Relaxed point defects in Sn2ZnHgP4 (I-42m)

Each is one defect in a periodic cell, named by the atoms that it adds and removes. Nearby atoms may have rearranged, and its site needn't be the most stable one. Unless it was free, the lattice is the bulk crystal's, which may come from another functional.

One P vacancy (Hg6P23Sn12Zn6, charge -3), loosely relaxed in r2SCAN:
47
Lattice="2.8772 -8.6316 -5.7748 2.8772 8.6316 -5.7748 8.6316 -2.8772 5.7748" pbc="T T T"
Sn 5.793 -2.842 -8.585
P 4.309 -4.263 -7.104
P 7.358 -1.535 -7.119
P 4.281 1.579 -7.144
Hg 5.761 -0.036 -5.824
Zn 2.919 2.897 -5.753
Hg 4.806 -6.648 -5.651
Zn 8.535 -3.009 -5.698
Hg 11.492 0.061 -5.723
P 7.071 -4.452 -4.462
P 13.184 -4.078 -4.377
P 9.974 -1.559 -4.389
P 4.248 -1.53 -4.398
P 7.293 1.528 -4.42
P 4.277 4.286 -4.367
Sn 5.543 -8.474 -3.065
Sn 3.094 -5.91 -3.069
Sn 8.583 -5.753 -2.894
Sn 5.77 -2.93 -2.895
Sn 2.953 0.025 -2.879
Sn 8.653 0.018 -2.901
Sn 5.779 2.871 -2.865
Sn 11.559 -2.815 -2.849
P 10.131 -10.09 -1.41
P 7.111 -7.153 -1.403
P 4.37 -4.368 -1.372
P 10.158 -4.377 -1.415
P 1.427 -1.384 -1.416
P 7.126 -1.338 -1.405
P 10.181 1.386 -1.38
P 7.147 4.412 -1.37
P 4.328 1.472 -1.316
Zn 5.793 -5.727 -0.066
Zn 11.485 -5.779 -0.032
Hg 8.645 -2.857 0.002
Zn 5.749 0.047 -0.048
Hg 8.742 2.982 0.04
Hg 2.995 -2.817 0.078
P 7.162 1.424 1.349
P 10.165 -7.105 1.413
P 7.117 -4.386 1.383
P 4.457 -1.279 1.432
P 10.167 -1.336 1.405
Sn 8.67 -5.746 2.857
Sn 5.752 -2.839 2.866
Sn 8.658 0.079 2.899
Zn 8.717 -2.804 5.584

One P vacancy (Hg6P23Sn12Zn6, charge -1), loosely relaxed in r2SCAN:
47
Lattice="2.8772 -8.6316 -5.7748 2.8772 8.6316 -5.7748 8.6316 -2.8772 5.7748" pbc="T T T"
Sn 5.809 -2.858 -8.602
P 4.327 1.583 -7.209
P 4.17 -4.195 -7.145
P 7.34 -1.519 -7.136
Hg 5.93 -5.526 -5.991
Hg 5.745 -0.021 -5.837
Zn 2.941 2.868 -5.808
Zn 8.622 -2.899 -5.734
Hg 11.463 0.102 -5.691
P 4.252 -1.51 -4.38
P 9.995 -1.525 -4.373
P 7.261 1.502 -4.395
P 4.246 4.238 -4.364
P 7.271 -4.249 -4.299
P 13.066 -4.194 -4.319
Sn 5.525 -8.525 -3.153
Sn 3.039 -5.92 -3.245
Sn 2.873 -0.01 -2.888
Sn 8.627 -0.001 -2.879
Sn 5.778 2.871 -2.876
Sn 11.49 2.888 -2.887
Sn 8.619 5.756 -2.894
Sn 8.598 -5.818 -2.8
Sn 5.699 -2.904 -2.812
Sn 11.519 -2.82 -2.817
P 10.098 -10.096 -1.373
P 7.04 -7.216 -1.421
P 4.314 -4.475 -1.431
P 10.132 -4.378 -1.367
P 1.415 -1.413 -1.355
P 7.114 -1.363 -1.364
P 10.153 1.36 -1.357
P 4.403 1.325 -1.344
P 7.131 4.385 -1.345
Zn 11.3 5.55 -0.255
Zn 5.75 -5.771 -0.064
Hg 8.602 -2.892 0.04
Hg 8.673 2.895 0.034
Zn 11.44 -5.714 0.057
Hg 3.01 -2.922 0.077
Zn 5.783 -0.034 0.052
P 10.11 -7.056 1.415
P 7.076 -4.414 1.385
P 4.432 -1.355 1.423
P 10.17 -1.36 1.37
P 7.13 1.381 1.401
Sn 8.639 -0.014 2.875

One P vacancy (Hg6P23Sn12Zn6, charge -2, atomic moments summing to 0.6 μB), relaxed in r2SCAN:
47
Lattice="2.8772 -8.6316 -5.7748 2.8772 8.6316 -5.7748 8.6316 -2.8772 5.7748" pbc="T T T"
Sn 5.793 -2.842 -8.603
P 4.289 1.557 -7.156
P 4.316 -4.273 -7.116
P 7.346 -1.52 -7.13
Hg 5.764 -0.034 -5.801
Zn 2.919 2.902 -5.766
Hg 4.813 -6.638 -5.664
Zn 8.541 -3.001 -5.705
Hg 11.504 0.009 -5.722
P 7.072 -4.445 -4.472
P 13.176 -4.09 -4.393
P 9.961 -1.558 -4.385
P 4.247 -1.534 -4.404
P 7.285 1.539 -4.412
P 4.269 4.274 -4.372
Sn 3.105 -5.905 -2.979
Sn 5.571 -8.417 -2.945
Sn 8.601 -5.731 -2.91
Sn 5.786 -2.915 -2.91
Sn 11.556 -2.828 -2.867
Sn 2.948 0.023 -2.898
Sn 8.642 0.023 -2.897
Sn 5.764 2.873 -2.857
P 10.134 -10.094 -1.428
P 7.157 -7.113 -1.364
P 4.396 -4.358 -1.366
P 10.169 -4.379 -1.409
P 1.426 -1.385 -1.429
P 7.12 -1.339 -1.397
P 10.182 1.385 -1.386
P 7.138 4.412 -1.372
P 4.315 1.454 -1.317
Zn 11.507 -5.789 -0.044
Zn 5.803 -5.714 -0.033
Hg 8.649 -2.857 -0.007
Zn 5.733 0.042 -0.045
Hg 8.733 2.97 0.028
Hg 2.942 -2.831 0.07
P 7.153 1.419 1.341
P 10.205 -7.155 1.395
P 7.13 -4.368 1.395
P 4.382 -1.256 1.411
P 10.171 -1.34 1.384
Sn 8.686 -5.769 2.856
Sn 5.723 -2.822 2.866
Sn 8.661 0.077 2.876
Zn 8.705 -2.813 5.58

One Hg vacancy (Hg5P24Sn12Zn6, charge -2), relaxed in r2SCAN:
47
Lattice="2.8772 -8.6316 -5.7748 2.8772 8.6316 -5.7748 8.6316 -2.8772 5.7748" pbc="T T T"
Zn 5.756 -0.001 -11.545
Sn 5.81 -2.832 -8.612
Sn 8.585 -0.037 -8.608
Sn 5.713 2.833 -8.603
P 4.244 -4.218 -7.145
P 7.144 -1.379 -7.036
P 4.376 1.381 -7.031
Zn 2.92 2.816 -5.851
Hg 5.76 -5.755 -5.768
Zn 8.585 -2.822 -5.848
Hg 5.745 5.729 -5.771
Zn 2.949 -2.813 -5.701
Hg 11.509 0.017 -5.748
Zn 8.553 2.808 -5.732
P 4.389 -1.362 -4.508
P 7.109 1.365 -4.528
P 4.239 -7.266 -4.38
P 7.274 -4.218 -4.395
P 13.023 -4.24 -4.377
P 9.994 -1.528 -4.388
P 4.211 4.227 -4.386
Sn 8.576 0.038 -2.963
Sn 5.792 2.832 -2.957
Sn 8.629 -5.738 -2.881
Sn 5.702 -2.833 -2.94
Sn 2.927 -0.038 -2.946
Sn 11.507 2.876 -2.882
Sn 8.623 5.753 -2.89
Sn 11.553 -2.825 -2.834
P 10.151 -10.139 -1.385
P 7.11 -7.111 -1.378
P 4.4 -4.395 -1.394
P 10.168 -4.4 -1.37
P 7.114 -1.367 -1.398
P 1.374 -1.35 -1.394
P 10.138 1.337 -1.4
P 4.389 1.369 -1.397
P 7.099 4.387 -1.392
Hg 8.616 -2.888 -0.011
Zn 5.747 -0.004 -0.025
Hg 8.644 2.884 -0.004
P 10.176 -7.1 1.397
P 7.087 -4.418 1.377
P 4.376 -1.353 1.389
P 10.147 -1.368 1.373
P 7.109 1.36 1.382
Sn 8.654 0.014 2.887

One Hg vacancy (Hg5P24Sn12Zn6, charge -1, atomic moments summing to 0.5 μB), loosely relaxed in r2SCAN:
47
Lattice="2.8772 -8.6316 -5.7748 2.8772 8.6316 -5.7748 8.6316 -2.8772 5.7748" pbc="T T T"
Sn 5.769 -2.853 -8.63
Sn 8.607 0.001 -8.634
Sn 5.742 2.853 -8.625
P 4.233 -4.225 -7.14
P 7.182 -1.417 -7.087
P 4.358 1.403 -7.069
Hg 5.764 -5.75 -5.766
Zn 8.599 -2.84 -5.782
Zn 2.908 2.822 -5.791
Hg 5.751 5.737 -5.78
Zn 2.949 -2.807 -5.688
Zn 8.553 2.812 -5.712
P 4.391 -1.361 -4.507
P 7.111 1.363 -4.526
P 4.237 -7.266 -4.395
P 7.263 -4.226 -4.384
P 13.018 -4.239 -4.397
P 10.009 -1.512 -4.387
P 4.228 4.237 -4.387
Sn 8.571 0.029 -2.956
Sn 5.781 2.819 -2.951
Sn 8.632 -5.738 -2.877
Sn 5.704 -2.824 -2.933
Sn 2.928 -0.037 -2.944
Sn 11.536 -2.854 -2.848
P 10.15 -10.139 -1.384
P 7.11 -7.102 -1.369
P 4.408 -4.393 -1.39
P 10.163 -4.403 -1.366
P 1.378 -1.351 -1.396
P 7.11 -1.362 -1.391
P 10.151 1.326 -1.407
P 4.383 1.364 -1.391
P 7.085 4.398 -1.403
Hg 8.641 -8.608 0.015
Hg 8.61 -2.888 -0.008
Zn 0.004 -0.002 -0.003
Zn 5.747 -0.001 -0.012
Hg 8.637 2.875 -0.002
P 10.172 -7.103 1.392
P 7.087 -4.419 1.38
P 4.371 -1.358 1.385
P 10.136 -1.38 1.379
P 7.107 1.361 1.384
Sn 8.638 -5.749 2.888
Sn 5.754 -2.871 2.881
Sn 8.649 0.011 2.887

One Zn vacancy (Hg6P24Sn12Zn5, charge -2), relaxed in r2SCAN:
47
Lattice="2.8772 -8.6316 -5.7748 2.8772 8.6316 -5.7748 8.6316 -2.8772 5.7748" pbc="T T T"
Sn 5.708 -2.85 -8.693
P 4.248 -4.262 -7.152
P 7.277 -1.528 -7.17
P 4.232 1.526 -7.164
Zn 8.636 -2.887 -5.789
Hg 5.754 -0.005 -5.806
Zn 2.879 2.891 -5.78
Hg 5.663 -5.849 -5.664
P 4.075 -7.435 -4.481
P 13.18 -4.08 -4.456
P 7.254 -4.257 -4.404
P 4.235 -1.52 -4.396
P 10.003 -1.523 -4.393
P 7.261 1.515 -4.393
P 4.248 4.264 -4.403
Sn 5.714 -8.595 -2.937
Sn 2.918 -5.797 -2.935
Sn 8.63 -5.759 -2.88
Sn 5.759 -2.875 -2.888
Sn 11.549 -2.914 -2.917
Sn 2.845 -0.036 -2.856
Sn 8.659 0.013 -2.887
Sn 5.75 2.899 -2.881
P 7.121 -7.139 -1.373
P 4.387 -4.386 -1.38
P 10.15 -4.39 -1.375
P 7.131 -1.354 -1.381
P 4.382 1.374 -1.382
P 10.148 1.394 -1.37
P 7.143 4.388 -1.374
P 10.293 -10.298 -1.307
P 1.233 -1.219 -1.308
Hg 8.71 -8.732 -0.109
Hg 2.807 -2.794 -0.115
Zn 5.76 -5.753 -0.004
Zn 11.505 -5.787 -0.005
Hg 8.634 -2.878 0.036
Zn 5.753 0.017 -0.004
Hg 8.722 2.974 0.128
P 10.131 -7.145 1.376
P 7.109 -4.402 1.4
P 4.383 -1.358 1.369
P 10.156 -1.347 1.394
P 7.134 1.382 1.377
Sn 8.69 -5.718 2.918
Sn 5.785 -2.823 2.915
Sn 8.59 -0.035 2.929

One Zn vacancy (Hg6P24Sn12Zn5, charge -1, atomic moments summing to 0.5 μB), relaxed in r2SCAN:
47
Lattice="2.8772 -8.6316 -5.7748 2.8772 8.6316 -5.7748 8.6316 -2.8772 5.7748" pbc="T T T"
Sn 5.704 -2.845 -8.678
P 7.273 -1.528 -7.161
P 4.231 1.521 -7.159
P 4.253 -4.266 -7.141
Zn 8.633 -2.894 -5.796
Hg 11.579 -0.094 -5.791
Hg 5.751 -0.006 -5.797
Zn 8.628 2.872 -5.779
Hg 5.668 -5.844 -5.647
P 4.082 -7.429 -4.473
P 7.254 -4.258 -4.406
P 13.184 -4.082 -4.447
P 4.226 -1.523 -4.395
P 9.997 -1.548 -4.388
P 7.258 1.513 -4.4
P 4.225 4.258 -4.391
Sn 5.705 -8.601 -2.925
Sn 2.914 -5.808 -2.921
Sn 8.639 -5.755 -2.888
Sn 5.764 -2.868 -2.894
Sn 11.553 -2.919 -2.908
Sn 2.86 0.011 -2.888
Sn 8.656 0.014 -2.894
Sn 5.755 2.898 -2.884
P 7.137 -7.151 -1.378
P 4.369 -4.367 -1.382
P 10.152 -4.396 -1.376
P 7.134 -1.353 -1.387
P 1.221 -1.208 -1.361
P 4.378 1.386 -1.378
P 10.132 1.394 -1.37
P 7.145 4.376 -1.368
P 10.313 -10.318 -1.347
Zn 11.508 -5.783 -0.01
Hg 8.64 -2.875 0.014
Hg 2.81 -2.793 -0.014
Zn 5.762 0.024 -0.025
Zn 11.513 0.023 -0.02
Hg 8.725 2.976 0.151
P 10.154 -7.136 1.383
P 7.11 -4.398 1.368
P 4.401 -1.33 1.376
P 10.154 -1.342 1.362
P 7.134 1.371 1.377
Sn 8.639 -5.737 2.894
Sn 5.77 -2.866 2.893
Sn 8.628 -0.021 2.904

One Sn vacancy (Hg6P24Sn11Zn6, charge -4), relaxed in r2SCAN:
47
Lattice="2.8772 -8.6316 -5.7748 2.8772 8.6316 -5.7748 8.6316 -2.8772 5.7748" pbc="T T T"
Sn 5.754 -2.886 -8.654
P 4.354 1.685 -7.337
P 7.266 -1.506 -7.155
P 4.233 -4.236 -7.118
Hg 5.604 0.086 -5.885
Zn 8.623 -2.865 -5.768
Zn 2.983 -8.608 -5.707
Hg 5.642 -5.875 -5.636
P 7.255 -4.238 -4.395
P 13.012 -4.226 -4.368
P 4.266 -1.522 -4.389
P 10.015 -1.505 -4.402
P 7.267 1.522 -4.444
P 4.231 4.237 -4.423
P 4.096 -7.207 -4.21
Sn 5.692 -8.603 -2.979
Sn 8.604 -5.759 -2.872
Sn 2.892 -0.026 -2.88
Sn 8.641 0.023 -2.919
Sn 5.756 2.876 -2.923
Sn 5.692 -2.957 -2.803
Sn 11.557 -2.787 -2.792
P 4.261 -4.572 -1.599
P 7.108 -7.159 -1.388
P 10.148 -4.401 -1.39
P 1.367 -1.375 -1.373
P 7.129 -1.346 -1.404
P 4.389 1.386 -1.373
P 10.167 1.382 -1.407
P 7.116 4.392 -1.385
P 10.152 -10.154 -1.332
Zn 5.699 -5.673 -0.125
Hg 3.009 -2.989 -0.137
Zn 11.553 -0.081 -0.097
Hg 8.622 -2.885 0.006
Zn 5.749 -0.02 -0.006
Hg 8.661 2.872 0.01
Hg 8.735 -8.468 0.123
Zn 11.41 -5.791 0.083
P 7.087 -4.407 1.373
P 4.384 -1.396 1.376
P 10.159 -1.355 1.387
P 7.114 1.35 1.395
P 10.308 -7.2 1.581
Sn 8.715 -5.781 2.793
Sn 5.778 -2.864 2.888
Sn 8.637 -0.011 2.926

One Sn vacancy (Hg6P24Sn11Zn6, charge -3, atomic moments summing to 0.5 μB), relaxed in r2SCAN:
47
Lattice="2.8772 -8.6316 -5.7748 2.8772 8.6316 -5.7748 8.6316 -2.8772 5.7748" pbc="T T T"
Zn 5.792 0.002 -11.495
Sn 5.758 -2.887 -8.66
Sn 8.575 0.026 -8.691
P 4.384 1.691 -7.385
P 4.242 -4.242 -7.129
P 7.247 -1.506 -7.137
Hg 5.584 0.104 -5.874
Zn 2.947 2.793 -5.878
Zn 8.628 -2.863 -5.768
Hg 5.69 -5.83 -5.657
P 7.266 -4.229 -4.384
P 12.996 -4.242 -4.367
P 4.272 -1.514 -4.375
P 10.009 -1.51 -4.396
P 7.25 1.528 -4.435
P 4.236 4.23 -4.424
P 4.154 -7.245 -4.3
Sn 8.621 -5.753 -2.872
Sn 2.886 -0.02 -2.878
Sn 8.628 0.02 -2.924
Sn 5.75 2.878 -2.908
Sn 5.699 -2.954 -2.799
Sn 11.555 -2.792 -2.793
P 4.259 -4.584 -1.611
P 7.112 -7.133 -1.371
P 10.152 -4.401 -1.374
P 1.379 -1.378 -1.35
P 7.125 -1.347 -1.396
P 4.391 1.373 -1.363
P 10.164 1.366 -1.406
P 7.115 4.39 -1.379
P 10.135 -10.151 -1.349
Zn 5.691 -5.667 -0.094
Hg 3.011 -3.003 -0.114
Hg 8.624 -2.878 0.004
Zn 5.747 -0.025 0.005
Hg 8.653 2.858 0.004
Hg 8.715 -8.494 0.124
Zn 11.462 -5.773 0.064
P 7.093 -4.397 1.377
P 4.358 -1.387 1.377
P 10.17 -1.36 1.377
P 7.113 1.345 1.397
P 10.279 -7.165 1.523
Sn 8.697 -5.779 2.826
Sn 5.762 -2.868 2.889
Sn 8.642 -0.015 2.912

One interstitial P atom (Hg6P25Sn12Zn6, charge +1), loosely relaxed in r2SCAN:
49
Lattice="2.8772 -8.6316 -5.7748 2.8772 8.6316 -5.7748 8.6316 -2.8772 5.7748" pbc="T T T"
Zn 5.714 -0.094 -11.426
Sn 5.776 -2.911 -8.62
Sn 5.738 2.929 -8.613
Sn 8.552 0.089 -8.435
P 7.25 -1.562 -7.067
P 4.238 1.524 -7.146
P 4.382 -4.265 -6.997
Zn 2.889 -2.898 -5.798
Zn 8.633 -2.949 -5.761
Hg 5.735 0.011 -5.782
Zn 2.92 2.926 -5.782
Hg 5.774 -5.942 -5.627
P 10.08 -1.582 -4.497
P 4.196 -1.495 -4.451
P 7.263 1.536 -4.452
P 4.3 4.342 -4.452
P 7.287 -4.354 -4.431
P 12.952 -4.376 -4.353
P 4.182 -7.324 -4.282
P 10.005 -7.237 -3.983
Sn 5.729 -2.936 -3.076
Sn 8.744 0 -3.087
Sn 2.799 0.013 -2.996
Sn 5.746 2.903 -2.973
Sn 11.517 -2.889 -2.876
Sn 11.498 2.913 -2.852
Sn 8.552 -5.633 -2.681
Sn 8.629 5.664 -2.646
P 7.31 -1.541 -1.769
P 4.293 1.413 -1.546
P 4.438 -4.325 -1.39
P 1.354 -1.293 -1.37
P 10.139 1.319 -1.414
P 10.162 -4.328 -1.284
P 7.067 4.233 -1.283
P 10.182 -10.181 -1.23
P 7.109 -7.064 -1.204
Zn 5.82 -0.086 -0.908
Hg 2.956 -2.747 -0.087
Hg 8.706 -8.596 0.041
Hg 8.548 2.661 0.024
Zn 5.736 -5.657 0.06
Hg 8.584 -2.796 0.094
P 6.301 -0.542 1.248
P 10.154 -7.063 1.419
P 10.112 -1.245 1.372
P 7.092 -4.326 1.455
P 4.34 -1.366 1.736
Sn 8.74 -0.025 3.127

One interstitial P atom (Hg6P25Sn12Zn6, charge -1), loosely relaxed in r2SCAN:
49
Lattice="2.8772 -8.6316 -5.7748 2.8772 8.6316 -5.7748 8.6316 -2.8772 5.7748" pbc="T T T"
Sn 5.733 -2.946 -8.584
Sn 5.58 2.997 -8.552
P 7.279 -1.513 -7.153
P 4.3 -4.354 -7.001
P 4.203 1.508 -7.044
Hg 6.244 -5.59 -5.78
Zn 14.059 -2.988 -5.766
Zn 8.726 -2.807 -5.819
Hg 5.655 5.764 -5.819
Zn 2.917 -2.927 -5.702
Hg 5.769 -0.033 -5.73
P 5.095 -7.702 -4.962
P 3.212 -6.676 -4.898
P 7.342 1.486 -4.452
P 10.071 -1.491 -4.382
P 4.218 4.227 -4.392
P 12.937 -4.366 -4.314
P 7.428 -4.073 -4.28
P 4.222 -1.499 -4.332
Sn 5.825 2.869 -2.984
Sn 5.866 -8.701 -2.879
Sn 8.66 -0.014 -2.887
Sn 8.676 -5.746 -2.832
Sn 11.532 -2.879 -2.839
Sn 5.741 -2.848 -2.834
Sn 2.858 0.036 -2.805
Sn 11.427 2.96 -2.849
P 9.978 -10.213 -1.463
P 4.56 1.356 -1.482
P 7.14 -7.118 -1.376
P 4.363 -4.379 -1.353
P 10.124 1.356 -1.358
P 7.121 4.375 -1.416
P 10.21 -4.421 -1.315
P 7.162 -1.377 -1.347
P 1.266 -1.289 -1.313
Zn 5.764 -5.766 -0.062
Hg 8.681 -8.56 0.028
Hg 8.67 -2.908 0.036
Zn 5.768 -0.046 0.016
Hg 8.536 2.802 0
Zn 11.446 -0.005 0.056
P 7.086 -4.417 1.332
P 4.388 -1.456 1.316
P 10.045 -6.983 1.462
P 10.111 -1.359 1.452
P 7.093 1.31 1.45
Sn 5.714 -2.928 2.769
Sn 8.601 -0.045 3.002

One interstitial P atom (Hg6P25Sn12Zn6, charge -3), loosely relaxed in r2SCAN:
49
Lattice="2.8772 -8.6316 -5.7748 2.8772 8.6316 -5.7748 8.6316 -2.8772 5.7748" pbc="T T T"
Sn 5.362 -3.465 -8.915
Sn 8.538 -0.062 -8.599
P 7.135 -1.706 -7.369
P 4.506 1.456 -7.404
P 4.015 -4.299 -6.827
Zn 3.336 2.803 -6.026
Zn 8.554 -2.755 -5.865
Hg 5.945 -0.095 -5.872
Hg 5.836 -5.706 -5.78
Zn 2.899 8.595 -5.763
Hg 11.431 0.147 -5.642
P 4.351 -7.302 -4.463
P 4.442 4.159 -4.518
P 13.067 -4.286 -4.411
P 7.232 -4.093 -4.408
P 9.945 -1.481 -4.376
P 4.307 -1.426 -4.371
P 7.357 1.47 -4.373
Sn 3.022 -5.695 -3.088
Sn 11.558 -2.876 -2.995
Sn 5.811 2.824 -2.96
Sn 8.493 -5.635 -2.887
Sn 5.76 -2.798 -2.856
Sn 2.93 0.027 -2.872
Sn 11.382 2.829 -2.853
Sn 8.55 5.793 -2.92
Sn 8.685 0.008 -2.78
Sn 11.096 -8.481 -2.517
P 10.16 -4.37 -1.472
P 7.049 -7.077 -1.371
P 4.406 -4.354 -1.41
P 1.327 -1.33 -1.43
P 4.434 1.411 -1.378
P 7.015 4.435 -1.442
P 7.112 -1.308 -1.301
P 9.943 -10.245 -1.199
P 10.157 1.307 -1.145
Zn 5.741 -5.704 0.011
Hg 8.632 -2.932 -0.023
Hg 2.9 -2.753 -0.045
Hg 8.54 3.095 -0.041
Zn 11.457 -5.566 0.082
Zn 5.779 0.105 0.072
P 10.599 -1.639 0.959
P 9.614 0.216 1.261
P 10.154 -6.995 1.398
P 7.084 -4.315 1.398
P 4.374 -1.254 1.396
P 6.996 1.537 1.479

One interstitial P atom (Hg6P25Sn12Zn6, charge +2, atomic moments summing to 0.6 μB), loosely relaxed in r2SCAN:
49
Lattice="2.8772 -8.6316 -5.7748 2.8772 8.6316 -5.7748 8.6316 -2.8772 5.7748" pbc="T T T"
Zn 5.713 -0.077 -11.438
Sn 5.776 -2.888 -8.628
Sn 5.732 2.905 -8.611
Sn 8.559 0.094 -8.465
P 7.256 -1.54 -7.082
P 4.237 1.512 -7.134
P 4.347 -4.244 -7.032
Zn 2.879 -2.899 -5.779
Hg 5.74 0.012 -5.769
Zn 2.933 2.919 -5.78
Zn 8.621 -2.904 -5.75
Zn 8.624 2.936 -5.706
Hg 5.725 -5.857 -5.606
P 10.044 -1.562 -4.451
P 7.277 -4.298 -4.414
P 4.206 -1.498 -4.438
P 7.254 1.531 -4.425
P 4.288 4.342 -4.442
P 4.183 -7.317 -4.298
P 12.953 -4.341 -4.35
Sn 5.705 -2.928 -3.022
Sn 2.808 0.006 -2.979
Sn 8.72 0.02 -3.029
Sn 5.749 2.924 -2.965
Sn 11.507 -2.879 -2.865
Sn 11.523 2.897 -2.85
Sn 8.537 -5.662 -2.718
Sn 8.656 5.649 -2.669
P 7.302 -1.552 -1.657
P 4.269 1.457 -1.524
P 4.44 -4.371 -1.376
P 1.353 -1.29 -1.362
P 10.162 1.323 -1.399
P 10.163 -4.372 -1.32
P 7.051 4.285 -1.281
P 10.176 -10.166 -1.241
P 7.116 -7.086 -1.224
Zn 5.778 -0.053 -0.925
Hg 2.918 -2.81 -0.137
Hg 8.621 2.76 -0.042
Hg 8.686 -8.613 0.065
Hg 8.658 -2.893 0.119
P 6.36 -0.61 1.281
P 10.159 -7.085 1.421
P 10.134 -1.271 1.359
P 7.106 -4.365 1.453
P 4.352 -1.363 1.661
P 7.111 1.38 1.683
Sn 8.757 -0.041 3.092

One interstitial Hg atom (Hg7P24Sn12Zn6, charge +2), relaxed in r2SCAN:
49
Lattice="2.8772 -8.6316 -5.7748 2.8772 8.6316 -5.7748 8.6316 -2.8772 5.7748" pbc="T T T"
Zn 5.736 0.025 -11.508
Sn 5.777 -2.885 -8.769
P 4.276 -4.276 -7.278
P 7.254 -1.472 -7.274
P 4.283 1.47 -7.19
Zn 8.646 -2.855 -6.027
Hg 5.813 -5.746 -5.896
Zn 2.928 2.855 -5.874
Hg 5.726 -0.084 -5.778
Zn 8.662 2.79 -5.725
P 7.282 -4.151 -4.573
P 4.218 -7.171 -4.519
P 12.999 -4.252 -4.462
P 4.252 4.22 -4.486
P 4.203 -1.599 -4.448
Hg 11.507 0.013 -4.442
P 7.253 1.441 -4.439
P 9.838 -1.687 -4.287
Sn 5.658 -8.639 -3.097
Sn 8.654 -5.658 -3.115
Sn 5.77 -2.906 -2.954
Sn 2.896 -0.014 -2.957
Sn 5.757 2.866 -2.972
Sn 3.008 -5.777 -2.807
Sn 11.531 -2.986 -2.847
Sn 8.532 -0.024 -2.83
P 6.979 -6.967 -1.674
P 4.415 1.347 -1.463
P 7.16 4.373 -1.491
Hg 8.673 -8.62 -1.447
P 10.109 -4.478 -1.418
P 7.068 -1.426 -1.368
P 10.163 1.336 -1.415
P 4.505 -4.415 -1.343
P 1.395 -1.277 -1.339
Zn 11.54 -5.821 -0.161
Hg 2.881 -2.917 -0.091
Hg 8.639 -2.912 -0.07
Zn 5.727 -0.015 -0.078
Hg 8.639 2.865 -0.083
P 10.221 -1.427 1.217
P 7.195 -4.482 1.296
P 4.373 -1.38 1.272
P 7.124 1.341 1.261
P 10.334 -6.965 1.558
Sn 5.752 -2.977 2.683
Sn 8.765 -0.007 2.666
Sn 8.657 -5.654 2.985
P 7.447 -1.678 4.106

One interstitial Sn atom (Hg6P24Sn13Zn6, charge +4), relaxed in r2SCAN:
49
Lattice="2.8772 -8.6316 -5.7748 2.8772 8.6316 -5.7748 8.6316 -2.8772 5.7748" pbc="T T T"
Sn 8.632 -0.015 -8.638
Sn 6.055 -2.849 -8.533
P 4.216 -4.257 -7.285
P 7.377 -1.45 -6.989
P 4.33 1.659 -6.996
Hg 11.498 -0.004 -5.779
Zn 8.576 2.888 -5.764
Zn 2.864 -2.892 -5.725
Hg 5.779 0.038 -5.726
Hg 5.769 -6.014 -5.612
Zn 8.642 -2.888 -5.637
Zn 2.927 2.946 -5.631
P 7.164 -4.26 -4.456
P 4.253 -1.513 -4.455
P 10.006 -1.487 -4.376
P 7.272 1.547 -4.355
P 4.334 4.325 -4.4
P 4.113 -7.372 -4.333
P 13.149 -4.12 -4.149
Sn 11.508 -5.761 -3.23
Sn 2.889 -5.695 -2.863
Sn 5.715 -2.867 -2.92
Sn 2.888 -0.058 -2.931
Sn 8.64 0.02 -2.907
Sn 5.74 2.889 -2.901
Sn 8.336 -5.779 -2.845
Sn 11.554 -2.562 -2.748
P 10.157 -4.414 -1.513
P 4.424 -4.37 -1.383
P 1.408 -1.403 -1.401
P 7.135 -1.38 -1.448
P 10.277 1.281 -1.401
P 4.348 1.374 -1.446
P 7.02 4.498 -1.399
P 10.056 -10.256 -1.297
P 7.027 -7.167 -1.278
Hg 8.671 2.91 -0.707
Zn 5.71 -0.034 -0.191
Hg 2.98 -2.825 -0.024
Hg 8.459 -2.767 0.154
P 10.14 -7.155 1.34
P 10.19 -1.408 1.332
P 7.096 -4.441 1.382
P 4.438 -1.277 1.366
P 7.012 1.257 1.513
Sn 8.692 -5.756 2.847
Sn 5.729 -2.868 2.833
Sn 8.604 -0.3 2.934
Zn 8.666 -2.943 5.659

One interstitial Sn atom (Hg6P24Sn13Zn6, charge +2), loosely relaxed in r2SCAN:
49
Lattice="2.8772 -8.6316 -5.7748 2.8772 8.6316 -5.7748 8.6316 -2.8772 5.7748" pbc="T T T"
Sn 5.789 -2.821 -8.627
Sn 8.592 0.054 -8.613
Sn 5.722 2.9 -8.623
P 7.269 -1.466 -7.102
P 4.212 1.528 -7.125
P 4.316 -4.068 -6.976
Zn 2.888 -8.596 -5.764
Hg 5.756 0.049 -5.781
Hg 5.737 -5.755 -5.715
Zn 8.563 -2.838 -5.712
Hg 5.677 5.738 -5.684
Zn 2.853 -2.834 -5.597
P 4.203 -7.238 -4.355
P 13.074 -4.253 -4.437
P 7.22 -4.206 -4.358
P 9.994 -1.512 -4.392
P 4.194 -1.393 -4.378
P 7.234 1.602 -4.423
P 4.181 4.204 -4.339
Sn 11.624 -2.844 -2.973
Sn 8.669 0.129 -2.989
Sn 8.586 -5.799 -2.949
Sn 5.601 -2.884 -2.947
Sn 2.845 0.002 -2.777
Sn 5.693 2.846 -2.834
Sn 11.513 2.882 -2.818
Sn 8.428 5.679 -2.658
P 10.336 -4.553 -1.552
P 6.968 -1.2 -1.564
P 10.136 -10.135 -1.331
P 7.108 -7.072 -1.348
P 4.331 -4.341 -1.34
P 1.344 -1.366 -1.311
P 4.357 1.341 -1.287
P 10.115 1.377 -1.344
Hg 8.685 -2.909 -1.215
P 6.97 4.299 -1.203
Hg 8.609 -8.604 -0.005
Zn 5.734 -5.688 -0.037
Zn 11.468 0.001 -0.007
Zn 5.659 0.002 0.142
Hg 8.63 2.867 0.067
Sn 7.659 -1.894 1.219
P 10.102 -7.11 1.421
P 7.14 1.339 1.428
P 7.023 -4.41 1.53
P 4.312 -1.411 1.488
P 10.158 -1.247 1.558
Sn 8.698 0.215 3.141
